Relaxed structures from a DFT study of an adlayer of atomic Zn on W(110)

They can include metastable forms and reference structures, such as a clean host or a free molecule. Learned potentials proposed many of the starting structures, and made any amorphous part.

A slab (W64Zn12), relaxed in rev-vdW-DF2 with the first 32 atoms held:
76
Lattice="10.9878 0 0 -3.6626 10.3594 0 0 0 22.5" pbc="T T F"
W 0 0 6
W 2.747 0 6
W 5.494 0 6
W 8.241 0 6
W -0.916 2.59 6
W 1.831 2.59 6
W 4.578 2.59 6
W 7.325 2.59 6
W -1.831 5.18 6
W 0.916 5.18 6
W 3.663 5.18 6
W 6.41 5.18 6
W -2.747 7.769 6
W 0 7.769 6
W 2.747 7.769 6
W 5.494 7.769 6
W 0.916 1.295 8.243
W 3.663 1.295 8.243
W 6.41 1.295 8.243
W 9.156 1.295 8.243
W 0 3.885 8.243
W 2.747 3.885 8.243
W 5.494 3.885 8.243
W 8.241 3.885 8.243
W -0.916 6.475 8.243
W 1.831 6.475 8.243
W 4.578 6.475 8.243
W 7.325 6.475 8.243
W -1.831 9.064 8.243
W 0.916 9.064 8.243
W 3.663 9.064 8.243
W 6.41 9.064 8.243
W 0.008 0.002 10.489
W 2.748 0.017 10.495
W 5.502 0 10.482
W -0.903 2.583 10.481
W 1.843 2.595 10.502
W 4.592 2.594 10.491
W 7.338 2.578 10.476
W 0.903 5.192 10.476
W 3.649 5.176 10.491
W 6.398 5.174 10.502
W 9.144 5.186 10.481
W -0.011 7.778 10.479
W 2.739 7.77 10.482
W 5.493 7.753 10.495
W 8.232 7.768 10.489
W 4.589 10.351 10.479
W 3.706 1.344 12.711
W 6.443 1.296 12.691
W 9.207 1.282 12.677
W 0.005 3.902 12.66
W 2.755 3.895 12.676
W 5.486 3.875 12.676
W 8.235 3.868 12.66
W 4.534 6.426 12.711
W -0.966 6.487 12.677
W 1.798 6.473 12.691
W -1.835 9.07 12.661
W 0.915 9.073 12.668
W 3.663 9.056 12.668
W 6.413 9.058 12.661
W 0.986 1.346 12.759
W 7.255 6.424 12.759
Zn 2.703 0.007 14.796
Zn 5.459 0.061 14.817
Zn -0.76 2.636 14.834
Zn 7.471 2.56 14.804
Zn 9.001 5.133 14.835
Zn 0.77 5.209 14.804
Zn 2.783 7.708 14.818
Zn -2.705 7.775 14.83
Zn 5.539 7.761 14.796
Zn 7.284 10.353 14.83
Zn 0.032 7.793 14.855
Zn 4.547 10.335 14.855

A slab (W64Zn12), relaxed in rev-vdW-DF2 with the first 32 atoms held:
76
Lattice="10.9878 0 0 -3.6626 10.3594 0 0 0 22.5" pbc="T T F"
W 0 0 6
W 2.747 0 6
W 5.494 0 6
W 8.241 0 6
W -0.916 2.59 6
W 1.831 2.59 6
W 4.578 2.59 6
W 7.325 2.59 6
W -1.831 5.18 6
W 0.916 5.18 6
W 3.663 5.18 6
W 6.41 5.18 6
W -2.747 7.769 6
W 0 7.769 6
W 2.747 7.769 6
W 5.494 7.769 6
W 0.916 1.295 8.243
W 3.663 1.295 8.243
W 6.41 1.295 8.243
W 9.156 1.295 8.243
W 0 3.885 8.243
W 2.747 3.885 8.243
W 5.494 3.885 8.243
W 8.241 3.885 8.243
W -0.916 6.475 8.243
W 1.831 6.475 8.243
W 4.578 6.475 8.243
W 7.325 6.475 8.243
W -1.831 9.064 8.243
W 0.916 9.064 8.243
W 3.663 9.064 8.243
W 6.41 9.064 8.243
W 5.501 0.011 10.48
W 8.242 0.014 10.504
W -0.906 2.583 10.478
W 1.844 2.586 10.481
W 4.591 2.596 10.504
W 7.33 2.597 10.501
W 0.903 5.173 10.504
W 3.65 5.183 10.481
W 6.4 5.187 10.478
W 9.151 5.172 10.501
W -0.008 7.759 10.48
W 2.737 7.777 10.469
W 5.486 7.78 10.481
W 8.239 7.755 10.504
W -3.655 10.349 10.481
W -0.905 10.352 10.469
W 0.915 9.065 12.637
W 0.941 1.277 12.658
W 3.679 1.284 12.659
W 9.196 1.331 12.7
W -0.021 3.836 12.7
W 2.747 3.885 12.707
W 5.514 3.933 12.7
W 8.241 3.885 12.656
W 7.286 6.439 12.7
W 1.815 6.486 12.659
W 4.552 6.493 12.658
W -1.815 9.053 12.659
W 3.646 9.076 12.659
W 6.41 9.065 12.707
W 6.462 1.369 12.775
W -0.968 6.401 12.775
Zn -0.031 0.115 14.836
Zn 4.579 2.546 14.791
Zn 1.712 2.582 14.835
Zn 0.921 5.22 14.791
Zn 3.786 5.184 14.835
Zn 5.531 7.65 14.835
Zn -2.707 7.784 14.791
Zn 0.041 7.824 14.825
Zn 1.795 10.302 14.825
Zn 4.543 10.34 14.79
Zn 2.699 0.034 14.854
Zn 2.8 7.732 14.855

A slab (W64Zn12), relaxed in rev-vdW-DF2 with the first 32 atoms held:
76
Lattice="10.9878 0 0 -3.6626 10.3594 0 0 0 22.5" pbc="T T F"
W 0 0 6
W 2.747 0 6
W 5.494 0 6
W 8.241 0 6
W -0.916 2.59 6
W 1.831 2.59 6
W 4.578 2.59 6
W 7.325 2.59 6
W -1.831 5.18 6
W 0.916 5.18 6
W 3.663 5.18 6
W 6.41 5.18 6
W -2.747 7.769 6
W 0 7.769 6
W 2.747 7.769 6
W 5.494 7.769 6
W 0.916 1.295 8.243
W 3.663 1.295 8.243
W 6.41 1.295 8.243
W 9.156 1.295 8.243
W 0 3.885 8.243
W 2.747 3.885 8.243
W 5.494 3.885 8.243
W 8.241 3.885 8.243
W -0.916 6.475 8.243
W 1.831 6.475 8.243
W 4.578 6.475 8.243
W 7.325 6.475 8.243
W -1.831 9.064 8.243
W 0.916 9.064 8.243
W 3.663 9.064 8.243
W 6.41 9.064 8.243
W 8.223 0.004 10.5
W 10.974 0.003 10.473
W 1.834 2.594 10.466
W 4.59 2.583 10.492
W 7.322 2.591 10.508
W 10.059 2.599 10.477
W -1.825 5.191 10.494
W 0.922 5.191 10.492
W 3.677 5.169 10.478
W 6.422 5.169 10.48
W -2.746 7.773 10.481
W 0 7.769 10.515
W 2.747 7.765 10.477
W 5.495 7.768 10.471
W 1.826 10.349 10.499
W -0.921 10.357 10.475
W 0.895 1.305 12.63
W 4.59 6.457 12.65
W 6.376 1.212 12.75
W 3.64 1.279 12.672
W 9.152 1.317 12.682
W 0.011 3.895 12.654
W 2.77 3.877 12.671
W 5.521 3.86 12.706
W 8.277 3.938 12.722
W 1.852 6.505 12.702
W 7.353 6.492 12.662
W 3.625 9.012 12.694
W -1.838 9.067 12.692
W 0.899 9.053 12.698
W 6.389 9.082 12.668
W -0.879 6.489 12.751
Zn 2.67 0.037 14.804
Zn 8.208 0.019 14.789
Zn 10.952 0.077 14.842
Zn 4.561 2.479 14.826
Zn 1.815 2.553 14.849
Zn 7.307 2.613 14.8
Zn -0.938 2.711 14.824
Zn 0.964 5.08 14.765
Zn 3.722 5.2 14.809
Zn 6.498 5.249 14.824
Zn 5.376 7.762 14.81
Zn 8.149 7.826 14.797

A slab (W64Zn16), relaxed in rev-vdW-DF2 with the first 32 atoms held:
80
Lattice="10.9878 0 0 -3.6626 10.3594 0 0 0 22.5" pbc="T T F"
W 0 0 6
W 2.747 0 6
W 5.494 0 6
W 8.241 0 6
W -0.916 2.59 6
W 1.831 2.59 6
W 4.578 2.59 6
W 7.325 2.59 6
W -1.831 5.18 6
W 0.916 5.18 6
W 3.663 5.18 6
W 6.41 5.18 6
W -2.747 7.769 6
W 0 7.769 6
W 2.747 7.769 6
W 5.494 7.769 6
W 0.916 1.295 8.243
W 3.663 1.295 8.243
W 6.41 1.295 8.243
W 9.156 1.295 8.243
W 0 3.885 8.243
W 2.747 3.885 8.243
W 5.494 3.885 8.243
W 8.241 3.885 8.243
W -0.916 6.475 8.243
W 1.831 6.475 8.243
W 4.578 6.475 8.243
W 7.325 6.475 8.243
W -1.831 9.064 8.243
W 0.916 9.064 8.243
W 3.663 9.064 8.243
W 6.41 9.064 8.243
W 0 0.001 10.488
W 2.747 0.001 10.488
W 5.494 0.001 10.488
W 8.241 0.001 10.488
W -0.915 2.591 10.488
W 1.832 2.591 10.488
W 4.579 2.591 10.488
W 7.326 2.591 10.488
W -1.831 5.181 10.488
W 0.916 5.181 10.488
W 3.663 5.181 10.488
W 6.41 5.181 10.488
W -2.747 7.771 10.488
W 0 7.771 10.488
W 2.748 7.771 10.488
W 5.494 7.771 10.488
W 0.917 1.297 12.694
W 3.664 1.296 12.694
W 6.41 1.296 12.694
W 9.158 1.296 12.695
W 0.001 3.886 12.694
W 2.749 3.885 12.693
W 5.495 3.886 12.694
W 8.242 3.886 12.694
W -0.915 6.476 12.693
W 1.832 6.476 12.693
W 4.579 6.476 12.694
W 7.326 6.476 12.694
W -1.831 9.066 12.694
W 0.917 9.065 12.694
W 3.663 9.066 12.694
W 6.411 9.066 12.694
Zn 2.721 0.02 14.885
Zn 5.466 0.02 14.885
Zn 8.216 0.02 14.885
Zn 10.964 0.02 14.885
Zn 1.807 2.61 14.886
Zn 4.552 2.61 14.885
Zn 7.298 2.611 14.885
Zn 10.048 2.611 14.885
Zn 0.889 5.2 14.884
Zn 3.635 5.199 14.885
Zn 6.384 5.2 14.885
Zn 9.133 5.199 14.885
Zn -0.024 7.787 14.885
Zn 2.72 7.788 14.885
Zn 5.467 7.789 14.884
Zn 8.216 7.789 14.885

A slab (W64Zn17), relaxed in rev-vdW-DF2 with the first 32 atoms held:
81
Lattice="10.9878 0 0 -3.6626 10.3594 0 0 0 22.5" pbc="T T F"
W 0 0 6
W 2.747 0 6
W 5.494 0 6
W 8.241 0 6
W -0.916 2.59 6
W 1.831 2.59 6
W 4.578 2.59 6
W 7.325 2.59 6
W -1.831 5.18 6
W 0.916 5.18 6
W 3.663 5.18 6
W 6.41 5.18 6
W -2.747 7.769 6
W 0 7.769 6
W 2.747 7.769 6
W 5.494 7.769 6
W 0.916 1.295 8.243
W 3.663 1.295 8.243
W 6.41 1.295 8.243
W 9.156 1.295 8.243
W 0 3.885 8.243
W 2.747 3.885 8.243
W 5.494 3.885 8.243
W 8.241 3.885 8.243
W -0.916 6.475 8.243
W 1.831 6.475 8.243
W 4.578 6.475 8.243
W 7.325 6.475 8.243
W -1.831 9.064 8.243
W 0.916 9.064 8.243
W 3.663 9.064 8.243
W 6.41 9.064 8.243
W 2.753 0.006 10.49
W -0.913 2.598 10.49
W 1.831 2.59 10.474
W 4.574 2.582 10.49
W 7.324 2.59 10.463
W 0.909 5.174 10.49
W 3.669 5.19 10.49
W 6.403 5.186 10.481
W 9.148 5.186 10.484
W -0.001 7.77 10.463
W 2.755 7.766 10.481
W 5.493 7.77 10.533
W 8.232 7.773 10.481
W 7.317 10.349 10.49
W 1.839 10.354 10.484
W 4.584 10.353 10.481
W 0.926 1.312 12.667
W 3.68 1.282 12.745
W 6.425 1.299 12.659
W 9.169 1.32 12.661
W -0.021 3.899 12.744
W 2.734 3.868 12.667
W 5.479 3.861 12.662
W 8.223 3.882 12.659
W -0.919 6.492 12.659
W 1.812 6.454 12.661
W 7.297 6.495 12.725
W 0.916 9.048 12.659
W 3.689 9.045 12.726
W -1.814 9.086 12.662
W 4.57 6.465 12.764
W 6.415 9.075 12.765
Zn 8.299 0.004 14.844
Zn 6.347 5.179 14.844
Zn 8.901 5.359 14.845
Zn 2.763 7.711 14.844
Zn -2.766 7.827 14.844
Zn 2.084 10.18 14.846
Zn 1.83 2.59 14.902
Zn 1.488 0.007 15.034
Zn -0.491 1.408 15.034
Zn 4.15 3.773 15.034
Zn 2.168 5.171 15.034
Zn 6.113 2.361 15.114
Zn 8.533 2.819 15.114
Zn 0.184 6.554 15.115
Zn -0.188 8.988 15.115
Zn 3.82 1.182 15.787
Zn -0.161 3.997 15.786

A slab (W64Zn17), relaxed in rev-vdW-DF2 with the first 32 atoms held:
81
Lattice="10.9878 0 0 -3.6626 10.3594 0 0 0 22.5" pbc="T T F"
W 0 0 6
W 2.747 0 6
W 5.494 0 6
W 8.241 0 6
W -0.916 2.59 6
W 1.831 2.59 6
W 4.578 2.59 6
W 7.325 2.59 6
W -1.831 5.18 6
W 0.916 5.18 6
W 3.663 5.18 6
W 6.41 5.18 6
W -2.747 7.769 6
W 0 7.769 6
W 2.747 7.769 6
W 5.494 7.769 6
W 0.916 1.295 8.243
W 3.663 1.295 8.243
W 6.41 1.295 8.243
W 9.156 1.295 8.243
W 0 3.885 8.243
W 2.747 3.885 8.243
W 5.494 3.885 8.243
W 8.241 3.885 8.243
W -0.916 6.475 8.243
W 1.831 6.475 8.243
W 4.578 6.475 8.243
W 7.325 6.475 8.243
W -1.831 9.064 8.243
W 0.916 9.064 8.243
W 3.663 9.064 8.243
W 6.41 9.064 8.243
W 5.491 0.001 10.485
W 8.245 0.001 10.478
W 1.837 2.587 10.485
W 4.574 2.59 10.488
W 7.326 2.589 10.485
W 10.072 2.585 10.478
W 0.917 5.18 10.485
W 3.659 5.182 10.493
W 6.408 5.182 10.488
W 9.154 5.182 10.485
W -2.743 7.765 10.489
W 0.004 7.767 10.495
W 2.747 7.768 10.485
W 5.498 7.764 10.485
W -3.66 10.356 10.483
W -0.91 10.357 10.489
W 0.917 1.283 12.682
W 3.666 1.294 12.712
W 6.418 1.299 12.68
W 9.161 1.291 12.69
W -0.002 3.863 12.659
W 2.747 3.886 12.707
W 5.5 3.879 12.683
W 8.241 3.877 12.683
W -0.907 6.466 12.713
W 1.831 6.475 12.727
W 4.578 6.474 12.707
W 7.328 6.472 12.711
W -1.824 9.061 12.688
W 0.927 9.06 12.714
W 3.682 9.073 12.659
W 6.421 9.065 12.684
Zn 2.59 0.06 14.892
Zn 8.101 0.088 14.874
Zn 10.842 0.105 14.886
Zn 5.329 0.195 14.894
Zn 1.717 2.618 14.885
Zn 4.452 2.745 14.895
Zn 7.195 2.681 14.883
Zn 9.939 2.695 14.875
Zn 0.635 5.093 14.894
Zn 6.225 5.247 14.895
Zn 3.47 5.318 14.903
Zn 8.923 5.274 14.894
Zn -0.098 7.837 14.908
Zn 5.433 7.863 14.886
Zn 8.134 7.898 14.893
Zn 2.739 8.067 14.894
Zn 1.656 6.6 16.624

A slab (W64Zn19), relaxed in rev-vdW-DF2 with the first 32 atoms held:
83
Lattice="10.9878 0 0 -3.6626 10.3594 0 0 0 22.5" pbc="T T F"
W 0 0 6
W 2.747 0 6
W 5.494 0 6
W 8.241 0 6
W -0.916 2.59 6
W 1.831 2.59 6
W 4.578 2.59 6
W 7.325 2.59 6
W -1.831 5.18 6
W 0.916 5.18 6
W 3.663 5.18 6
W 6.41 5.18 6
W -2.747 7.769 6
W 0 7.769 6
W 2.747 7.769 6
W 5.494 7.769 6
W 0.916 1.295 8.243
W 3.663 1.295 8.243
W 6.41 1.295 8.243
W 9.156 1.295 8.243
W 0 3.885 8.243
W 2.747 3.885 8.243
W 5.494 3.885 8.243
W 8.241 3.885 8.243
W -0.916 6.475 8.243
W 1.831 6.475 8.243
W 4.578 6.475 8.243
W 7.325 6.475 8.243
W -1.831 9.064 8.243
W 0.916 9.064 8.243
W 3.663 9.064 8.243
W 6.41 9.064 8.243
W 5.498 0 10.492
W 8.237 0 10.492
W 10.983 0.001 10.489
W 1.827 2.585 10.492
W 4.57 2.577 10.496
W 7.316 2.59 10.468
W 10.068 2.597 10.48
W -1.825 5.195 10.494
W 0.91 5.165 10.495
W 3.664 5.17 10.464
W 6.409 5.189 10.464
W -2.742 7.774 10.492
W 0.004 7.762 10.48
W 2.756 7.77 10.468
W 5.503 7.782 10.497
W -0.911 10.358 10.489
W 5.481 3.882 12.649
W 8.226 3.905 12.637
W 1.846 6.455 12.637
W 4.592 6.476 12.649
W 0.891 1.292 12.701
W 3.647 1.258 12.733
W 6.405 1.315 12.714
W 9.138 1.322 12.678
W -0.03 3.875 12.749
W 2.747 3.858 12.704
W -0.886 6.484 12.749
W 7.325 6.502 12.704
W 0.935 9.037 12.678
W 3.668 9.044 12.715
W -1.806 9.067 12.701
W 6.426 9.102 12.733
Zn 8.173 0.025 14.869
Zn 1.866 2.623 14.921
Zn 7.648 2.633 14.89
Zn 4.781 2.65 14.877
Zn 6.312 5.148 14.87
Zn 1.222 5.199 14.856
Zn 3.765 5.206 14.869
Zn 8.854 5.16 14.854
Zn 2.432 7.725 14.889
Zn 5.298 7.706 14.876
Zn 8.21 7.736 14.921
Zn 1.902 10.332 14.869
Zn 1.374 0 15.061
Zn 10.312 1.619 15.079
Zn -0.239 8.739 15.079
Zn 3.487 0.814 16.122
Zn 6.588 9.544 16.123
Zn -0.465 3.811 16.203
Zn -0.446 6.548 16.203

A slab (W64Zn19), relaxed in rev-vdW-DF2 with the first 32 atoms held:
83
Lattice="10.9878 0 0 -3.6626 10.3594 0 0 0 22.5" pbc="T T F"
W 0 0 6
W 2.747 0 6
W 5.494 0 6
W 8.241 0 6
W -0.916 2.59 6
W 1.831 2.59 6
W 4.578 2.59 6
W 7.325 2.59 6
W -1.831 5.18 6
W 0.916 5.18 6
W 3.663 5.18 6
W 6.41 5.18 6
W -2.747 7.769 6
W 0 7.769 6
W 2.747 7.769 6
W 5.494 7.769 6
W 0.916 1.295 8.243
W 3.663 1.295 8.243
W 6.41 1.295 8.243
W 9.156 1.295 8.243
W 0 3.885 8.243
W 2.747 3.885 8.243
W 5.494 3.885 8.243
W 8.241 3.885 8.243
W -0.916 6.475 8.243
W 1.831 6.475 8.243
W 4.578 6.475 8.243
W 7.325 6.475 8.243
W -1.831 9.064 8.243
W 0.916 9.064 8.243
W 3.663 9.064 8.243
W 6.41 9.064 8.243
W 2.734 0 10.465
W 5.495 0.003 10.47
W 8.239 0 10.494
W -0.915 2.589 10.475
W 1.831 2.595 10.473
W 4.588 2.6 10.493
W 7.319 2.577 10.497
W -1.821 5.18 10.464
W 0.933 5.187 10.507
W 3.666 5.177 10.495
W 6.409 5.175 10.47
W -2.746 7.781 10.488
W -0.003 7.764 10.482
W 2.744 7.76 10.49
W 5.498 7.775 10.488
W 7.308 10.354 10.504
W 3.642 1.294 12.627
W 8.261 3.879 12.629
W 7.335 6.457 12.639
W 0.902 9.078 12.642
W 0.897 1.282 12.661
W 6.368 1.253 12.745
W 9.151 1.316 12.728
W 0.023 3.926 12.681
W 2.755 3.854 12.727
W 5.539 3.914 12.746
W -0.909 6.476 12.701
W 4.59 6.482 12.677
W 3.654 9.047 12.671
W -1.846 9.084 12.72
W 1.847 6.48 12.766
W 6.393 9.052 12.764
Zn 4.646 2.569 14.845
Zn 7.237 2.579 14.848
Zn 8.092 0.064 14.885
Zn 9.808 3.081 14.92
Zn 3.85 5.088 14.88
Zn -2.571 7.429 14.889
Zn -0.142 8.049 14.897
Zn 3.889 0.16 15.04
Zn 10.591 0.687 14.966
Zn 2.103 1.895 14.961
Zn 6.065 6.355 15.021
Zn 2.208 9.111 15.009
Zn 1.444 4.285 15.053
Zn 8.047 4.945 15.076
Zn 4.149 7.76 15.203
Zn -0.534 5.6 15.33
Zn -2.102 9.788 15.671
Zn 1.886 6.665 15.86
Zn 6.396 8.771 15.9

A slab (W64Zn19), relaxed in rev-vdW-DF2 with the first 32 atoms held:
83
Lattice="10.9878 0 0 -3.6626 10.3594 0 0 0 22.5" pbc="T T F"
W 0 0 6
W 2.747 0 6
W 5.494 0 6
W 8.241 0 6
W -0.916 2.59 6
W 1.831 2.59 6
W 4.578 2.59 6
W 7.325 2.59 6
W -1.831 5.18 6
W 0.916 5.18 6
W 3.663 5.18 6
W 6.41 5.18 6
W -2.747 7.769 6
W 0 7.769 6
W 2.747 7.769 6
W 5.494 7.769 6
W 0.916 1.295 8.243
W 3.663 1.295 8.243
W 6.41 1.295 8.243
W 9.156 1.295 8.243
W 0 3.885 8.243
W 2.747 3.885 8.243
W 5.494 3.885 8.243
W 8.241 3.885 8.243
W -0.916 6.475 8.243
W 1.831 6.475 8.243
W 4.578 6.475 8.243
W 7.325 6.475 8.243
W -1.831 9.064 8.243
W 0.916 9.064 8.243
W 3.663 9.064 8.243
W 6.41 9.064 8.243
W 5.482 0.004 10.484
W 8.227 0.009 10.491
W -0.915 2.589 10.467
W 1.84 2.58 10.484
W 4.58 2.591 10.522
W 7.312 2.598 10.483
W -1.814 5.188 10.489
W 0.929 5.168 10.491
W 3.676 5.169 10.483
W 6.412 5.183 10.475
W -2.745 7.771 10.477
W 0 7.751 10.492
W 2.747 7.77 10.467
W 5.497 7.788 10.489
W -0.916 10.358 10.478
W 7.309 10.352 10.492
W 8.275 3.912 12.649
W 4.594 6.514 12.649
W 3.623 1.238 12.714
W 0.881 1.253 12.672
W 6.371 1.313 12.728
W 9.127 1.326 12.677
W 0.02 3.858 12.677
W 2.778 3.853 12.73
W 1.872 6.456 12.676
W 7.336 6.487 12.661
W 0.889 9.017 12.672
W -1.836 9.056 12.689
W 3.631 9.073 12.678
W 5.533 3.938 12.753
W -0.89 6.457 12.759
W 6.386 9.08 12.759
Zn 4.611 2.631 14.848
Zn 7.974 0.173 14.859
Zn 1.751 2.509 14.882
Zn 7.333 2.685 14.857
Zn 1.17 4.989 14.86
Zn 3.755 5.214 14.857
Zn 8.21 7.722 14.896
Zn 1.777 10.263 14.882
Zn 7.91 5.186 15.028
Zn 5.918 6.594 15.03
Zn 10.228 1.318 15.113
Zn -1.115 3.78 15.121
Zn 1.501 7.499 15.109
Zn 3.94 7.973 15.12
Zn -0.479 8.857 15.1
Zn -2.48 10.268 15.099
Zn -0.778 6.31 15.834
Zn 6.209 9.139 15.835
Zn 3.326 0.823 16.119

A slab (W64Zn19), relaxed in rev-vdW-DF2 with the first 32 atoms held:
83
Lattice="10.9878 0 0 -3.6626 10.3594 0 0 0 22.5" pbc="T T F"
W 0 0 6
W 2.747 0 6
W 5.494 0 6
W 8.241 0 6
W -0.916 2.59 6
W 1.831 2.59 6
W 4.578 2.59 6
W 7.325 2.59 6
W -1.831 5.18 6
W 0.916 5.18 6
W 3.663 5.18 6
W 6.41 5.18 6
W -2.747 7.769 6
W 0 7.769 6
W 2.747 7.769 6
W 5.494 7.769 6
W 0.916 1.295 8.243
W 3.663 1.295 8.243
W 6.41 1.295 8.243
W 9.156 1.295 8.243
W 0 3.885 8.243
W 2.747 3.885 8.243
W 5.494 3.885 8.243
W 8.241 3.885 8.243
W -0.916 6.475 8.243
W 1.831 6.475 8.243
W 4.578 6.475 8.243
W 7.325 6.475 8.243
W -1.831 9.064 8.243
W 0.916 9.064 8.243
W 3.663 9.064 8.243
W 6.41 9.064 8.243
W 2.742 0.004 10.472
W 5.494 0.01 10.493
W 8.233 -0.001 10.498
W 10.98 0 10.479
W -0.915 2.586 10.486
W 1.831 2.594 10.486
W 4.583 2.599 10.499
W 7.32 2.582 10.498
W -1.826 5.176 10.471
W 0.924 5.18 10.478
W 3.671 5.181 10.498
W 6.41 5.171 10.494
W 0.003 7.774 10.468
W 2.749 7.776 10.488
W 5.492 7.764 10.488
W 8.238 7.766 10.468
W 0.91 1.294 12.684
W 3.641 1.332 12.679
W 9.15 1.255 12.704
W 8.264 3.85 12.679
W 0.008 3.884 12.684
W 2.754 3.926 12.703
W -0.916 6.47 12.657
W 1.821 6.512 12.683
W 4.587 6.489 12.723
W 7.348 6.451 12.674
W 6.42 9.029 12.684
W -1.829 9.066 12.658
W 0.893 9.091 12.673
W 3.654 9.054 12.723
W 6.379 1.286 12.764
W 5.526 3.898 12.765
Zn 7.804 2.259 14.924
Zn 4.101 2.938 14.926
Zn 4.615 0.415 14.998
Zn -0.431 1.727 15.049
Zn 7.301 4.784 14.998
Zn 0.296 6.052 15.043
Zn 6.486 7.419 15.04
Zn 1.768 8.136 15.036
Zn -3.033 9.512 15.039
Zn 2.224 1.057 15.094
Zn 1.349 3.479 15.056
Zn -1.3 4.15 15.089
Zn 2.704 5.585 15.056
Zn -2.131 6.799 15.067
Zn -0.606 8.768 15.071
Zn 5.55 9.97 15.061
Zn 5.035 5.285 15.245
Zn 4.127 7.777 15.215
Zn 3.219 10.269 15.242

A slab (W64Zn20), relaxed in rev-vdW-DF2 with the first 32 atoms held:
84
Lattice="10.9878 0 0 -3.6626 10.3594 0 0 0 22.5" pbc="T T F"
W 0 0 6
W 2.747 0 6
W 5.494 0 6
W 8.241 0 6
W -0.916 2.59 6
W 1.831 2.59 6
W 4.578 2.59 6
W 7.325 2.59 6
W -1.831 5.18 6
W 0.916 5.18 6
W 3.663 5.18 6
W 6.41 5.18 6
W -2.747 7.769 6
W 0 7.769 6
W 2.747 7.769 6
W 5.494 7.769 6
W 0.916 1.295 8.243
W 3.663 1.295 8.243
W 6.41 1.295 8.243
W 9.156 1.295 8.243
W 0 3.885 8.243
W 2.747 3.885 8.243
W 5.494 3.885 8.243
W 8.241 3.885 8.243
W -0.916 6.475 8.243
W 1.831 6.475 8.243
W 4.578 6.475 8.243
W 7.325 6.475 8.243
W -1.831 9.064 8.243
W 0.916 9.064 8.243
W 3.663 9.064 8.243
W 6.41 9.064 8.243
W 5.48 0.007 10.481
W 8.227 0.01 10.489
W -0.916 2.59 10.465
W 1.842 2.58 10.481
W 4.578 2.59 10.517
W 7.314 2.6 10.481
W -1.815 5.189 10.491
W 0.929 5.17 10.489
W 3.676 5.173 10.481
W 6.412 5.184 10.475
W -2.747 7.77 10.481
W -0.004 7.751 10.491
W 2.747 7.77 10.465
W 5.497 7.789 10.491
W -0.919 10.355 10.475
W 7.308 10.35 10.491
W 3.622 1.239 12.718
W 0.88 1.255 12.664
W 6.374 1.32 12.726
W 9.131 1.327 12.671
W 0.024 3.854 12.671
W 2.782 3.86 12.727
W 5.533 3.942 12.718
W 8.275 3.925 12.664
W 1.869 6.462 12.671
W 4.604 6.521 12.664
W 7.324 6.475 12.683
W 0.889 9.019 12.664
W -1.832 9.065 12.683
W 3.624 9.078 12.672
W -0.889 6.455 12.765
W 6.382 9.084 12.765
Zn 4.573 2.593 14.831
Zn 1.165 5.002 14.85
Zn 7.986 0.181 14.85
Zn 1.743 2.519 14.871
Zn 7.405 2.663 14.871
Zn 3.698 5.287 14.871
Zn -2.748 7.77 14.873
Zn 1.79 10.258 14.871
Zn 10.237 1.351 15.111
Zn -1.085 3.828 15.109
Zn 7.954 5.24 15.103
Zn 5.949 6.661 15.102
Zn 1.522 7.515 15.11
Zn 3.969 8.028 15.112
Zn -0.458 8.881 15.102
Zn -2.465 10.3 15.102
Zn -0.746 6.354 15.859
Zn 6.237 9.187 15.858
Zn 3.325 0.823 16.159
Zn 5.825 4.361 16.159

A slab (W64Zn20), relaxed in rev-vdW-DF2 with the first 32 atoms held:
84
Lattice="10.9878 0 0 -3.6626 10.3594 0 0 0 22.5" pbc="T T F"
W 0 0 6
W 2.747 0 6
W 5.494 0 6
W 8.241 0 6
W -0.916 2.59 6
W 1.831 2.59 6
W 4.578 2.59 6
W 7.325 2.59 6
W -1.831 5.18 6
W 0.916 5.18 6
W 3.663 5.18 6
W 6.41 5.18 6
W -2.747 7.769 6
W 0 7.769 6
W 2.747 7.769 6
W 5.494 7.769 6
W 0.916 1.295 8.243
W 3.663 1.295 8.243
W 6.41 1.295 8.243
W 9.156 1.295 8.243
W 0 3.885 8.243
W 2.747 3.885 8.243
W 5.494 3.885 8.243
W 8.241 3.885 8.243
W -0.916 6.475 8.243
W 1.831 6.475 8.243
W 4.578 6.475 8.243
W 7.325 6.475 8.243
W -1.831 9.064 8.243
W 0.916 9.064 8.243
W 3.663 9.064 8.243
W 6.41 9.064 8.243
W 2.749 0.005 10.471
W 5.499 0.011 10.496
W 1.833 2.595 10.471
W 4.583 2.601 10.496
W 7.32 2.581 10.499
W 10.069 2.583 10.474
W 0.918 5.185 10.471
W 3.667 5.19 10.496
W 6.405 5.171 10.499
W 9.154 5.173 10.474
W 0.002 7.775 10.471
W 2.752 7.78 10.496
W 5.489 7.761 10.498
W 8.238 7.763 10.474
W 4.574 10.351 10.498
W 7.322 10.353 10.474
W 9.175 1.246 12.692
W 0.919 1.286 12.656
W 3.642 1.347 12.682
W 8.26 3.835 12.692
W 0.004 3.876 12.655
W 2.726 3.937 12.682
W 7.344 6.425 12.692
W -0.912 6.466 12.655
W 1.81 6.527 12.683
W 6.428 9.015 12.692
W -1.827 9.055 12.656
W 0.895 9.117 12.682
W 6.408 1.303 12.754
W 5.493 3.892 12.755
W 4.577 6.482 12.754
W 3.661 9.072 12.754
Zn 4.573 0.467 15.036
Zn 3.657 3.055 15.035
Zn 2.74 5.643 15.035
Zn 1.825 8.235 15.036
Zn 2.167 1.02 15.074
Zn -0.291 1.675 15.052
Zn 8.302 2.194 15.059
Zn 1.252 3.608 15.074
Zn -1.206 4.266 15.052
Zn 7.387 4.785 15.059
Zn 0.336 6.199 15.075
Zn -2.122 6.858 15.052
Zn 6.471 7.375 15.059
Zn -0.579 8.791 15.075
Zn -3.038 9.447 15.051
Zn 5.555 9.963 15.06
Zn 6.896 0.034 15.277
Zn 5.981 2.625 15.278
Zn 5.065 5.215 15.277
Zn 4.149 7.803 15.275
